Relaxed point defects in GeSn2O6 (P-421m)

Each is one defect in a periodic cell, named by the atoms that it adds and removes. Nearby atoms may have rearranged, and its site needn't be the most stable one. Unless it was free, the lattice is the bulk crystal's, which may come from another functional.

One interstitial Sn atom (Ge10O60Sn21, charge +2), loosely relaxed in r2SCAN:
91
Lattice="9.2901 4.645 0 -4.645 9.2901 0 0 4.645 9.2961" pbc="T T T"
O 3.429 5.63 0.63
O -3.294 8.323 0.634
Sn 1.813 2.2 0.656
Ge -0.689 2.44 0.709
O 5.971 3.735 0.665
O 1.481 4.139 0.657
O -1.328 5.515 0.664
O 7.772 5.474 0.654
Ge 0.055 6.925 0.731
Ge 4.726 7.017 0.722
O 1.37 8.374 0.661
O 6.071 8.387 0.682
O -1.407 10.064 0.686
O 3.249 10.2 0.668
Ge 0.184 11.595 0.717
Ge 4.569 11.616 0.721
O 3.611 3.041 2.081
O 5.563 6.131 2.195
O 0.977 6.177 2.195
O -0.86 7.705 2.168
O 3.781 7.801 2.18
Sn 2.345 9.239 2.232
O 0.929 10.752 2.171
O 5.501 10.814 2.168
O 3.723 12.466 2.186
Sn 6.911 4.598 2.283
Sn 2.494 4.851 2.265
O 8.18 7.791 2.335
Sn -2.333 9.005 2.312
Sn 6.921 9.402 2.27
O -3.528 10.626 2.416
O 1.413 3.819 3.75
Sn 0.031 2.312 3.846
Sn 4.699 7.015 3.849
O 1.411 8.397 3.85
O -1.301 9.975 3.837
Sn -0.029 11.515 3.804
O 3.261 14.765 3.842
O -1.397 5.54 3.881
O 3.354 5.515 3.914
Sn 0.031 6.945 3.861
O 5.971 8.54 3.874
O 3.235 10.111 3.856
Sn 4.59 11.573 3.855
O 6.069 12.919 3.945
O 1.315 13.034 3.851
Sn 2.318 4.579 5.442
O 5.635 6.143 5.448
O 8.36 7.84 5.445
O -3.73 10.713 5.436
O 0.936 10.706 5.449
O -0.962 12.389 5.376
O 0.968 6.07 5.457
O -0.881 7.83 5.489
O 3.691 7.783 5.494
Sn 2.315 9.244 5.489
Sn -2.298 9.287 5.488
Sn 6.955 9.291 5.501
O 5.553 10.732 5.485
O 3.671 12.451 5.452
Sn 2.308 13.92 5.466
Sn -0.002 11.624 7.012
O -3.15 12.877 7.038
O 3.371 5.258 7.067
Sn 0.028 6.943 7.063
Sn 4.614 6.873 7.071
O 6.005 8.412 7.137
O 7.874 10.106 7.149
O -1.453 10.195 7.123
O 3.275 10.156 7.09
Sn 4.677 11.663 7.061
O 1.419 13.081 7.116
O 5.991 13.195 7.102
O 3.198 14.751 7.126
Sn 4.596 16.205 7.051
O 1.451 8.466 7.215
O 1.2 5.83 8.316
O -1.16 7.926 8.464
Ge 6.901 9.249 8.532
Ge -2.397 9.391 8.544
Ge 2.369 9.554 8.534
Ge -2.274 13.653 8.462
O 5.635 10.736 8.613
O 0.997 10.801 8.593
O 3.721 12.543 8.644
Ge 2.345 13.889 8.571
O 0.972 15.307 8.636
O 3.657 17.161 8.625
O 3.586 7.693 8.725
O -0.919 12.434 8.655
O 5.548 15.351 8.66

One interstitial Sn atom (Ge10O60Sn21, charge +3, atomic moments summing to 0.8 μB), loosely relaxed in r2SCAN:
91
Lattice="9.2901 4.645 0 -4.645 9.2901 0 0 4.645 9.2961" pbc="T T T"
O 1.403 4.084 0.647
O 3.382 5.607 0.626
O -3.328 8.284 0.635
Sn 2.029 2.246 0.654
Ge -0.817 2.481 0.719
O 6.021 3.752 0.667
O -1.349 5.538 0.663
O 7.815 5.476 0.656
Ge 0.013 6.963 0.737
Ge 4.729 6.983 0.724
O 6.187 8.302 0.679
O 1.368 8.366 0.662
O -1.402 9.966 0.681
O 3.244 10.188 0.67
Ge 0.303 11.603 0.707
Ge 4.553 11.598 0.721
O 3.615 3.042 2.055
O 5.571 6.109 2.189
O 0.939 6.176 2.183
O -0.897 7.719 2.184
O 3.803 7.794 2.166
Sn 2.351 9.22 2.234
O -3.609 10.696 2.25
O 0.939 10.748 2.18
O 5.478 10.79 2.17
O 3.721 12.454 2.188
Sn 2.447 4.859 2.273
O 8.254 7.851 2.344
Sn -2.395 9.013 2.298
Sn 6.923 9.422 2.278
Sn 2.292 13.886 2.298
Sn 0.054 2.306 3.843
O 1.431 3.805 3.759
Sn 4.704 7.006 3.846
O 1.413 8.391 3.849
O -1.384 10.035 3.807
Sn -0.039 11.517 3.807
O 1.324 13.022 3.849
O 3.28 14.771 3.841
O 3.336 5.528 3.904
O -1.402 5.551 3.889
Sn 0.021 6.955 3.86
O 5.998 8.51 3.864
O 3.238 10.098 3.855
Sn 4.583 11.564 3.86
O 6.021 12.958 3.94
O 5.623 6.11 5.445
O 8.364 7.831 5.436
O -3.716 10.72 5.44
O 0.908 10.682 5.445
O -0.952 12.422 5.382
Sn 2.319 4.593 5.451
O 0.967 6.076 5.459
O 3.708 7.79 5.495
O -0.868 7.85 5.486
Sn 2.324 9.248 5.489
Sn -2.298 9.283 5.487
Sn 6.962 9.282 5.495
O 5.562 10.725 5.479
O 3.676 12.441 5.46
Sn 2.317 13.907 5.468
Sn -0.011 11.633 7.006
Sn 4.588 16.204 7.047
O 3.294 5.314 7.107
Sn 0.049 6.941 7.057
Sn 4.626 6.861 7.062
O 6.016 8.405 7.134
O 7.882 10.116 7.145
O -1.461 10.208 7.115
O 3.256 10.175 7.101
Sn 4.691 11.65 7.062
O -3.204 12.937 7.056
O 1.428 13.066 7.121
O 6.033 13.161 7.116
O 3.215 14.728 7.123
O 1.484 8.453 7.223
O 1.11 5.9 8.472
O -1.06 7.968 8.456
Ge 6.928 9.244 8.516
Ge -2.388 9.416 8.537
Ge 2.299 9.602 8.526
Ge -2.314 13.653 8.493
O 5.639 10.707 8.62
O 0.949 10.807 8.604
O -0.948 12.435 8.637
Ge 2.36 13.869 8.569
O 1.007 15.291 8.619
O 3.647 17.151 8.621
O 3.751 12.534 8.658
O 5.53 15.325 8.657
O 3.657 7.654 8.758

O in place of one Ge atom (Ge9O61Sn20, charge -2), loosely relaxed in r2SCAN:
90
Lattice="9.2901 4.645 0 -4.645 9.2901 0 0 4.645 9.2961" pbc="T T T"
O -1.007 2.436 0.547
O 7.91 5.482 0.538
O 6.029 3.721 0.645
O 1.47 3.809 0.581
O -1.425 5.578 0.629
O -3.216 8.287 0.644
O 3.325 5.624 0.681
Ge -0.002 6.972 0.735
Ge 4.637 6.987 0.72
O 1.4 8.383 0.657
O 5.972 8.423 0.669
O -1.331 10.169 0.65
O 3.256 10.239 0.652
Ge -0.032 11.578 0.714
Ge 4.64 11.654 0.711
O 5.481 10.736 2.149
O 3.788 3.177 2.158
Sn 2.263 4.607 2.192
Sn 6.962 4.655 2.217
O 0.866 6.137 2.199
O 5.589 6.171 2.153
O -0.873 7.853 2.163
O 3.775 7.86 2.175
Sn -2.351 9.302 2.218
Sn 2.331 9.303 2.221
O 0.905 10.76 2.163
O 3.778 12.508 2.172
Sn 6.973 9.316 2.253
O -3.771 10.603 2.308
O -0.76 3.545 2.472
Sn 0.043 2.306 3.755
O 3.255 5.528 3.794
Sn 4.644 6.976 3.808
O 1.421 8.414 3.846
Sn 0.002 11.6 3.81
Sn 4.672 11.597 3.822
O 1.418 13.04 3.83
O 3.168 14.866 3.83
O 1.553 3.672 3.863
O -1.573 5.734 3.893
Sn -0.031 7.011 3.852
O -3.127 8.286 3.891
O 5.991 8.464 3.872
O -1.325 10.094 3.875
O 3.218 10.195 3.852
Sn 2.366 4.63 5.439
O 0.919 6.037 5.415
O 5.555 6.087 5.427
O 8.406 7.883 5.428
O -3.757 10.668 5.446
O -0.854 12.485 5.444
O 3.745 12.519 5.43
O 3.71 7.832 5.451
Sn -2.292 9.265 5.489
Sn 2.315 9.282 5.486
Sn 6.984 9.311 5.457
O 0.934 10.736 5.461
O 5.488 10.685 5.49
Sn 2.328 13.946 5.457
O -0.829 7.859 5.572
Sn 4.64 16.28 7.02
O 3.306 5.423 7.068
Sn 4.643 6.939 7.055
O 1.443 8.445 7.14
O 6.078 8.4 7.077
O 3.198 10.165 7.133
O 7.83 10.151 7.118
Sn 0.009 11.613 7.077
Sn 4.624 11.632 7.068
O -3.1 12.951 7.059
O 1.46 13.08 7.113
O 6.038 13.109 7.125
O 3.189 14.822 7.107
Sn 0.132 6.864 7.164
O -1.437 10.125 7.165
O 1.079 5.875 8.522
Ge 6.902 9.251 8.508
Ge -2.308 13.902 8.541
O -1.139 7.761 8.61
O 3.764 7.89 8.614
Ge 2.354 9.314 8.596
Ge -2.453 9.375 8.583
O 0.954 10.745 8.645
O 5.59 10.715 8.62
O -0.916 12.534 8.637
O 3.706 12.569 8.628
Ge 2.322 13.956 8.567
O 0.96 15.338 8.628
O 5.521 15.349 8.613
O 3.696 17.182 8.611

O in place of one Ge atom (Ge9O61Sn20, charge -4), loosely relaxed in r2SCAN:
90
Lattice="9.2901 4.645 0 -4.645 9.2901 0 0 4.645 9.2961" pbc="T T T"
O 1.57 3.787 0.637
O 7.835 5.454 0.6
O -1.442 5.573 0.648
O 5.971 3.666 0.686
O 3.339 5.626 0.687
Ge 4.652 6.993 0.736
O -3.211 8.298 0.678
O 1.377 8.366 0.672
O 5.844 8.483 0.716
O -1.246 10.123 0.674
O 3.266 10.204 0.672
Ge -0.005 11.584 0.733
Ge 4.639 11.663 0.734
Ge -0.007 6.926 0.76
O 3.773 3.136 2.201
Sn 2.333 4.632 2.216
Sn 7.001 4.687 2.197
O 0.874 6.117 2.22
O 5.554 6.159 2.196
O -0.873 7.811 2.199
O 3.718 7.807 2.207
Sn -2.312 9.3 2.234
Sn 2.326 9.276 2.232
Sn 6.966 9.27 2.25
O 0.923 10.737 2.194
O 5.523 10.752 2.171
O 3.756 12.443 2.2
O -3.594 10.725 2.328
O 8.199 7.812 2.386
Sn 0.024 2.313 3.717
O 3.282 5.51 3.84
Sn 4.654 6.984 3.83
Sn 0.026 11.584 3.825
Sn 4.679 11.575 3.833
O 1.391 13.07 3.819
O 1.404 3.821 3.852
O -1.474 5.615 3.89
Sn -0.019 6.993 3.906
O -3.162 8.315 3.886
O 1.416 8.411 3.871
O 5.909 8.549 3.918
O -1.263 10.04 3.902
O 3.256 10.136 3.864
O 3.281 14.739 3.863
O 5.63 6.127 5.428
O 8.359 7.837 5.427
O -3.705 10.76 5.393
O 3.652 12.401 5.423
O -0.887 12.466 5.419
Sn 2.335 4.633 5.464
O 0.949 6.094 5.495
O 3.711 7.796 5.478
Sn -2.311 9.267 5.5
Sn 2.338 9.273 5.503
Sn 6.991 9.307 5.502
O 0.969 10.753 5.474
O 5.571 10.755 5.514
Sn 2.33 13.913 5.451
O -0.873 7.831 5.585
O 5.75 13.328 7.025
Sn 4.642 16.254 7.007
O 3.414 5.338 7.052
Sn 4.677 6.924 7.072
O 1.488 8.449 7.128
O 6.077 8.426 7.131
O 7.907 10.08 7.146
O -1.511 10.233 7.123
O 3.229 10.155 7.141
Sn -0.005 11.606 7.076
Sn 4.622 11.653 7.083
O -3.096 12.932 7.07
O 1.434 13.077 7.114
O 3.195 14.787 7.105
Sn 0.101 6.894 7.296
O -1.733 7.825 8.245
O 1.238 5.873 8.496
O 3.756 7.848 8.614
Ge 2.362 9.293 8.599
Ge 6.958 9.265 8.593
Ge -2.51 9.41 8.567
O 0.951 10.724 8.648
O 5.537 10.709 8.626
O 3.65 12.544 8.644
Ge -2.248 13.867 8.556
Ge 2.323 13.935 8.579
O 0.991 15.319 8.637
O 5.525 15.395 8.64
O 3.694 17.121 8.612
O -0.914 12.497 8.663
O -0.41 7.888 8.954

O in place of one Ge atom (Ge9O61Sn20, charge -1, atomic moments summing to 0.9 μB), loosely relaxed in r2SCAN:
90
Lattice="9.2901 4.645 0 -4.645 9.2901 0 0 4.645 9.2961" pbc="T T T"
O -0.699 2.296 0.495
O 1.468 3.806 0.59
O 6.064 3.762 0.646
O -1.424 5.566 0.631
O 7.865 5.577 0.585
O -3.23 8.304 0.643
O -1.344 10.169 0.649
O 3.322 5.63 0.673
Ge 0.012 6.978 0.729
Ge 4.633 6.984 0.72
O 1.401 8.39 0.66
O 6.015 8.395 0.654
O 3.25 10.259 0.654
Ge -0.047 11.569 0.715
Ge 4.617 11.681 0.717
O 5.464 10.758 2.149
O 3.797 3.181 2.16
Sn 2.286 4.616 2.182
O 0.863 6.126 2.185
O 5.577 6.172 2.164
O -0.879 7.843 2.155
O 3.784 7.873 2.17
Sn -2.352 9.298 2.221
Sn 2.335 9.313 2.223
Sn 6.928 9.339 2.243
O 0.906 10.771 2.158
O 3.772 12.536 2.181
Sn 6.935 4.651 2.259
O -3.77 10.61 2.301
O -0.889 3.399 2.404
Sn 0.052 2.277 3.77
O 1.491 3.707 3.839
O 3.257 5.517 3.793
Sn -0.021 7.009 3.83
Sn 4.631 6.982 3.814
O 1.421 8.42 3.84
Sn 0.001 11.588 3.813
Sn 4.657 11.616 3.832
O 3.173 14.853 3.849
O -1.513 5.66 3.866
O -3.124 8.285 3.891
O 5.971 8.484 3.866
O -1.335 10.093 3.875
O 3.214 10.207 3.857
O 1.406 13.036 3.858
Sn 2.364 4.619 5.432
O 0.933 6.037 5.39
O 5.553 6.099 5.429
O 8.4 7.882 5.405
O -0.876 12.465 5.44
O 3.749 12.534 5.449
O 3.698 7.83 5.454
Sn -2.291 9.261 5.496
Sn 2.313 9.286 5.487
Sn 6.971 9.308 5.454
O -3.756 10.662 5.466
O 0.924 10.731 5.465
O 5.508 10.71 5.485
Sn 2.319 13.953 5.476
O -0.837 7.842 5.55
Sn 4.622 16.299 7.019
O 3.297 5.421 7.068
Sn 0.146 6.851 7.101
Sn 4.635 6.942 7.058
O 1.432 8.445 7.141
O 6.076 8.404 7.075
O 3.197 10.163 7.135
O 7.833 10.155 7.112
Sn 0.01 11.613 7.076
Sn 4.625 11.633 7.072
O -3.108 12.953 7.057
O 1.452 13.089 7.124
O 3.181 14.838 7.12
O -1.429 10.113 7.178
O 6.086 13.083 7.157
O 1.077 5.875 8.491
Ge 6.896 9.267 8.496
Ge -2.301 13.892 8.54
O 3.768 7.897 8.622
Ge 2.346 9.314 8.597
Ge -2.483 9.431 8.589
O 0.954 10.745 8.643
O 5.587 10.712 8.618
O -0.923 12.526 8.638
O 3.717 12.582 8.632
Ge 2.32 13.964 8.575
O 0.956 15.352 8.636
O 5.497 15.373 8.619
O 3.697 17.229 8.613
O -1.064 7.671 8.686

O in place of one Ge atom (Ge9O61Sn20, charge -3, atomic moments summing to 0.9 μB), loosely relaxed in r2SCAN:
90
Lattice="9.2901 4.645 0 -4.645 9.2901 0 0 4.645 9.2961" pbc="T T T"
O -0.596 3.014 0.3
O 1.519 3.812 0.611
O 7.811 5.456 0.593
O 6.007 8.402 0.635
O -1.318 10.167 0.643
O 5.978 3.652 0.682
O -1.432 5.602 0.65
O 3.322 5.639 0.673
Ge -0.004 6.965 0.734
Ge 4.668 6.985 0.723
O -3.212 8.291 0.651
O 1.404 8.356 0.659
O 3.251 10.223 0.656
Ge -0.017 11.587 0.719
Ge 4.638 11.657 0.726
O 5.494 10.721 2.149
O 3.764 3.15 2.18
Sn 2.321 4.636 2.199
Sn 7.006 4.682 2.204
O 0.85 6.107 2.194
O 5.542 6.145 2.188
O -0.862 7.858 2.169
O 3.778 7.861 2.169
Sn -2.341 9.312 2.214
Sn 2.333 9.292 2.223
Sn 6.962 9.286 2.246
O 0.882 10.712 2.174
O 3.772 12.451 2.194
O -3.692 10.677 2.307
O 8.116 7.808 2.589
Sn 0.044 2.274 3.772
O 1.451 3.758 3.839
O 3.252 5.542 3.814
Sn 4.648 6.994 3.819
O 1.435 8.386 3.848
Sn 0.018 11.591 3.807
Sn 4.677 11.568 3.83
O 1.41 13.042 3.816
O -1.51 5.656 3.881
Sn -0.032 7.001 3.851
O -3.139 8.288 3.874
O 5.872 8.573 3.915
O -1.317 10.089 3.879
O 3.214 10.171 3.866
O 3.27 14.727 3.877
Sn 2.346 4.627 5.439
O 0.924 6.05 5.426
O 5.596 6.108 5.423
O -3.744 10.683 5.444
O -0.855 12.502 5.415
O 3.714 12.453 5.443
O 3.696 7.808 5.475
O -0.838 7.857 5.547
O 8.393 7.866 5.455
Sn -2.299 9.261 5.473
Sn 2.308 9.264 5.496
Sn 6.982 9.298 5.481
O 0.928 10.725 5.465
O 5.541 10.726 5.506
Sn 2.324 13.911 5.454
Sn 4.639 16.261 7.027
O 3.325 5.407 7.056
Sn 4.666 6.933 7.063
O 1.441 8.429 7.148
O 6.091 8.408 7.122
O 3.195 10.158 7.13
O 7.833 10.152 7.138
O -1.523 10.254 7.101
Sn -0.007 11.622 7.067
Sn 4.629 11.631 7.078
O -3.101 12.945 7.059
O 1.451 13.065 7.112
O 6.008 13.144 7.104
O 3.197 14.789 7.105
Sn 0.112 6.843 7.165
O -1.093 8.052 8.371
O 1.1 5.875 8.509
Ge -2.296 13.904 8.538
O 3.749 7.873 8.606
Ge 6.94 9.248 8.59
Ge 2.363 9.305 8.59
Ge -2.447 9.42 8.556
O 0.926 10.717 8.632
O 5.556 10.703 8.621
O -0.913 12.537 8.641
O 3.702 12.568 8.633
Ge 2.327 13.941 8.569
O 0.958 15.304 8.624
O 5.517 15.352 8.63
O 3.703 17.14 8.612

O in place of one Ge atom (Ge9O61Sn20, charge +1, atomic moments summing to 2.6 μB), loosely relaxed in r2SCAN:
90
Lattice="9.2901 4.645 0 -4.645 9.2901 0 0 4.645 9.2961" pbc="T T T"
O 1.566 3.776 0.594
O 7.794 5.443 0.576
O -3.248 8.326 0.639
O -1.373 10.177 0.642
O -0.41 2.828 0.734
O 5.974 3.65 0.658
O -1.437 5.619 0.656
O 3.329 5.64 0.664
Ge 0.05 6.977 0.739
Ge 4.633 7.008 0.726
O 1.417 8.358 0.662
O 5.992 8.425 0.654
O 3.243 10.25 0.654
Ge -0.026 11.572 0.718
Ge 4.585 11.674 0.729
O -0.96 3.242 1.937
O 3.778 3.156 2.184
Sn 2.362 4.638 2.203
Sn 6.891 4.613 2.235
O 0.882 6.082 2.172
O 5.548 6.142 2.153
O -0.86 7.83 2.17
O 3.794 7.876 2.186
Sn -2.337 9.283 2.241
Sn 2.331 9.307 2.229
Sn 6.863 9.412 2.217
O 0.866 10.719 2.171
O 5.437 10.798 2.169
O 3.748 12.53 2.182
O -3.735 10.64 2.294
Sn 0.103 2.204 3.812
O 1.388 3.765 3.811
O -1.408 5.537 3.81
O 3.249 5.521 3.829
Sn 0.02 6.964 3.831
Sn 4.654 6.976 3.817
O 1.443 8.382 3.845
O 6.097 8.406 3.819
Sn 0 11.571 3.827
Sn 4.619 11.646 3.849
O 3.16 14.878 3.816
O -3.149 8.301 3.893
O -1.356 10.097 3.888
O 3.213 10.204 3.863
O 1.416 13.015 3.867
Sn 2.329 4.609 5.446
O 5.547 6.081 5.435
O 3.75 7.853 5.447
O 8.422 7.861 5.377
O 0.917 6.045 5.456
O -0.858 7.811 5.533
Sn -2.28 9.245 5.502
Sn 2.322 9.261 5.481
Sn 7.006 9.309 5.453
O -3.732 10.66 5.5
O 0.917 10.694 5.464
O 5.546 10.708 5.462
O -0.905 12.458 5.452
O 3.77 12.55 5.473
Sn 2.321 13.953 5.471
Sn 4.61 16.289 7.03
O 3.237 5.447 7.095
Sn 0.074 6.902 7.127
Sn 4.637 6.929 7.058
O 6.096 8.398 7.071
O 3.215 10.161 7.118
Sn 0.036 11.587 7.068
Sn 4.664 11.625 7.074
O -3.169 13.011 7.106
O 1.463 13.064 7.116
O 3.177 14.837 7.119
O 1.449 8.404 7.158
O -1.436 10.137 7.172
O 7.857 10.153 7.151
O 6.143 13.051 7.181
Ge 6.865 9.206 8.539
O 1.067 5.889 8.596
O 3.749 7.888 8.608
Ge 2.397 9.335 8.576
Ge -2.475 9.466 8.587
O 0.955 10.688 8.647
O 5.6 10.692 8.649
O -0.893 12.508 8.637
O 3.728 12.575 8.62
Ge -2.231 13.831 8.557
Ge 2.317 13.948 8.568
O 0.931 15.304 8.625
O 5.499 15.383 8.629
O 3.683 17.213 8.625
O -0.985 7.927 8.842

O in place of one Sn atom (Ge10O61Sn19, charge -2), loosely relaxed in r2SCAN:
90
Lattice="9.2901 4.645 0 -4.645 9.2901 0 0 4.645 9.2961" pbc="T T T"
O 6.012 3.722 0.642
O 7.903 5.499 0.613
O -3.257 8.351 0.646
O -1.401 10.219 0.643
Ge 4.806 11.483 0.647
Ge 0.023 2.336 0.731
O 1.406 3.748 0.681
O -1.324 5.546 0.692
O 3.263 5.588 0.673
Ge 0.006 6.951 0.738
Ge 4.648 6.989 0.747
O 6.066 8.294 0.695
O 1.396 8.361 0.692
O 3.264 10.189 0.681
Ge -0.026 11.607 0.727
O 3.81 12.429 2.109
O -0.851 3.155 2.169
O 3.783 3.202 2.172
O 0.89 6.124 2.204
O 5.511 6.063 2.175
O 3.745 7.815 2.19
O -0.846 7.866 2.156
Sn 7.008 9.249 2.237
Sn -2.327 9.289 2.212
O -3.772 10.728 2.155
O 5.543 10.689 2.177
O 0.885 10.767 2.173
Sn 2.35 13.88 2.208
Sn 2.343 4.676 2.257
Sn 2.33 9.309 2.252
O 1.482 3.729 3.819
O -1.505 5.649 3.813
Sn 4.646 6.948 3.829
Sn -0.03 7.005 3.837
O -3.157 8.335 3.816
O 5.992 8.435 3.817
O -1.367 10.157 3.817
Sn 0.002 11.627 3.835
Sn 4.679 11.605 3.795
O 3.217 14.814 3.795
Sn 0.037 2.3 3.877
O 3.226 5.53 3.907
O 1.422 8.419 3.861
O 3.216 10.211 3.864
O 1.44 13.043 3.864
O 8.395 8.003 5.221
O -3.771 10.647 5.376
O 3.774 12.552 5.442
Sn 2.218 4.569 5.536
O 0.882 6.105 5.452
O 5.6 6.122 5.462
O -0.902 7.907 5.466
O 3.753 7.876 5.453
Sn -2.354 9.346 5.489
Sn 2.328 9.296 5.496
Sn 6.976 9.275 5.454
O 0.928 10.743 5.466
O 5.52 10.703 5.457
O -0.884 12.514 5.463
Sn 2.387 14.007 5.469
O 3.233 5.532 7.105
Sn -0.032 6.979 7.082
Sn 4.638 6.972 7.077
O 1.452 8.432 7.142
O 6.03 8.467 7.127
O -1.38 10.121 7.14
O 3.204 10.177 7.138
O 7.798 10.169 7.14
Sn 0.001 11.624 7.08
Sn 4.65 11.649 7.06
O 6.159 13.004 7.136
O 1.512 13.097 7.123
O -3.198 13.097 7.194
O 3.154 14.888 7.24
O 3.781 16.391 7.372
Ge -2.339 13.92 8.539
O 0.936 6.083 8.647
O 3.705 7.91 8.649
Ge -2.345 9.324 8.581
Ge 2.326 9.302 8.59
Ge 6.848 9.368 8.551
O 0.972 10.711 8.645
O 5.53 10.7 8.646
O 3.716 12.548 8.648
Ge 2.306 13.929 8.634
O 3.615 16.995 8.606
O -0.931 7.896 8.667
O -0.879 12.546 8.659
O 5.654 15.228 8.673
O 0.921 15.339 8.663

O in place of one Sn atom (Ge10O61Sn19, charge -4), loosely relaxed in r2SCAN:
90
Lattice="9.2901 4.645 0 -4.645 9.2901 0 0 4.645 9.2961" pbc="T T T"
O 1.386 3.735 0.603
O 7.885 5.507 0.613
O 3.232 5.577 0.645
O 1.378 8.381 0.628
O 5.958 8.379 0.629
O -1.377 10.213 0.646
O 3.241 10.192 0.649
O 6.042 3.688 0.702
O -1.418 5.599 0.654
Ge -0.059 7.009 0.719
Ge 4.634 6.964 0.712
O -3.232 8.322 0.656
Ge -0.002 11.618 0.733
Ge 4.667 11.581 0.686
Ge -0.021 2.312 0.822
O 5.472 6.069 2.149
O 0.874 6.218 2.112
O 8.223 7.708 2.05
O 5.512 10.674 2.141
O -3.766 10.751 2.111
O 3.734 3.193 2.162
Sn 2.267 4.649 2.189
O 3.734 7.81 2.17
O -0.901 7.901 2.167
Sn 7.002 9.199 2.226
Sn 2.296 9.283 2.211
Sn -2.403 9.368 2.247
O 0.836 10.729 2.184
O 3.794 12.433 2.152
Sn 7.043 4.693 2.267
O 0.847 4.121 3.469
O 3.186 5.51 3.842
O -1.525 5.612 3.824
Sn 4.647 6.924 3.816
Sn -0.04 6.955 3.808
O -3.156 8.297 3.833
O 1.418 8.369 3.836
O 5.987 8.415 3.848
O 3.213 10.161 3.829
Sn -0.056 11.644 3.841
Sn 4.681 11.565 3.799
O 1.411 12.991 3.837
O 3.192 14.839 3.84
O -1.386 10.146 3.872
O 1.71 3.202 4.277
O 3.718 7.833 5.445
O 0.884 10.675 5.444
O 3.746 12.423 5.449
Sn 2.423 13.979 5.427
Sn 2.305 4.636 5.519
O 5.505 6.036 5.463
O 0.883 6.083 5.466
O -0.893 7.877 5.455
O 8.391 7.907 5.524
Sn 7.004 9.233 5.468
Sn -2.366 9.289 5.479
Sn 2.311 9.272 5.46
O 5.532 10.641 5.45
O -0.783 12.578 5.527
O 5.359 15.037 5.604
Sn 4.654 16.242 6.965
O 3.171 5.543 7.142
Sn -0.046 6.967 7.096
Sn 4.642 6.955 7.071
O 1.444 8.409 7.114
O 6.046 8.425 7.148
O 3.185 10.142 7.115
O -1.437 10.152 7.133
Sn 0.034 11.601 7.076
Sn 4.675 11.574 7.064
O 1.489 13.047 7.095
O 7.774 10.188 7.152
O 6.19 12.931 7.16
O -3.171 13.053 7.179
O 3.134 14.826 7.155
Ge 2.318 13.924 8.547
O 0.913 6.035 8.629
O -0.925 7.914 8.646
O 3.717 7.902 8.637
Ge 6.971 9.228 8.588
Ge -2.327 9.274 8.574
Ge 2.308 9.284 8.561
O 0.929 10.695 8.642
O 3.699 12.513 8.612
O -0.92 12.561 8.622
Ge -2.358 13.954 8.596
O 0.916 15.328 8.644
O 5.566 15.302 8.607
O 3.718 17.143 8.619
O 5.532 10.635 8.657

O in place of one Sn atom (Ge10O61Sn19, charge -1, atomic moments summing to 0.9 μB), loosely relaxed in r2SCAN:
90
Lattice="9.2901 4.645 0 -4.645 9.2901 0 0 4.645 9.2961" pbc="T T T"
O 6.047 3.711 0.606
O 7.9 5.496 0.587
O -3.267 8.342 0.65
O -1.408 10.216 0.644
Ge 0.041 2.339 0.731
O 1.405 3.748 0.679
O -1.343 5.549 0.684
O 3.253 5.603 0.676
Ge 0.002 6.955 0.738
O 6.057 8.305 0.687
O 1.393 8.364 0.702
O 3.267 10.202 0.688
Ge 4.79 11.499 0.706
Ge -0.034 11.602 0.723
Ge 4.625 7.006 0.753
O 3.808 12.437 2.105
O -0.85 3.151 2.175
O 3.785 3.21 2.166
Sn 6.984 4.605 2.184
O 0.881 6.119 2.197
O 5.504 6.073 2.164
O 3.75 7.838 2.198
O -0.861 7.851 2.161
Sn 7.008 9.241 2.236
Sn -2.33 9.286 2.217
O -3.777 10.727 2.159
O 5.548 10.686 2.195
O 0.882 10.771 2.166
Sn 2.335 4.673 2.258
Sn 2.322 9.314 2.262
O 1.452 3.743 3.832
O -1.467 5.594 3.828
Sn 4.64 6.95 3.828
Sn -0.024 6.996 3.834
O -3.162 8.333 3.817
O 6.014 8.418 3.825
O -1.374 10.162 3.817
Sn -0.003 11.626 3.828
Sn 4.67 11.615 3.804
O 1.437 13.04 3.834
O 3.202 14.822 3.777
Sn 0.028 2.295 3.886
O 3.217 5.531 3.902
O 1.416 8.423 3.868
O 3.214 10.22 3.867
O 8.345 7.927 5.312
O -3.783 10.633 5.376
O 3.763 12.568 5.434
Sn 2.359 13.999 5.432
Sn 2.23 4.573 5.541
O 0.879 6.096 5.451
O 5.582 6.113 5.46
O -0.909 7.894 5.467
O 3.759 7.888 5.453
Sn -2.35 9.342 5.48
Sn 2.325 9.303 5.5
Sn 6.961 9.285 5.461
O 5.511 10.714 5.466
O 0.93 10.758 5.468
O -0.875 12.523 5.458
O 3.227 5.541 7.108
Sn -0.014 6.971 7.078
Sn 4.632 6.973 7.077
O 1.453 8.436 7.143
O 6.057 8.449 7.134
O -1.389 10.126 7.137
O 3.198 10.191 7.138
O 7.786 10.185 7.137
Sn -0.003 11.634 7.08
Sn 4.618 11.681 7.057
O 6.138 13.027 7.137
O 1.531 13.134 7.123
O -3.189 13.083 7.192
O 3.146 14.942 7.221
O 4.055 16.195 7.413
Ge 6.798 9.435 8.538
Ge -2.343 13.919 8.535
O 3.705 16.921 8.511
O 0.937 6.074 8.648
O 3.711 7.92 8.648
Ge -2.309 9.288 8.573
Ge 2.323 9.312 8.591
O 0.965 10.715 8.641
O 5.502 10.729 8.637
O -0.926 7.89 8.662
O -0.881 12.55 8.659
O 3.704 12.582 8.651
Ge 2.291 13.939 8.652
O 5.672 15.228 8.711
O 0.918 15.33 8.661
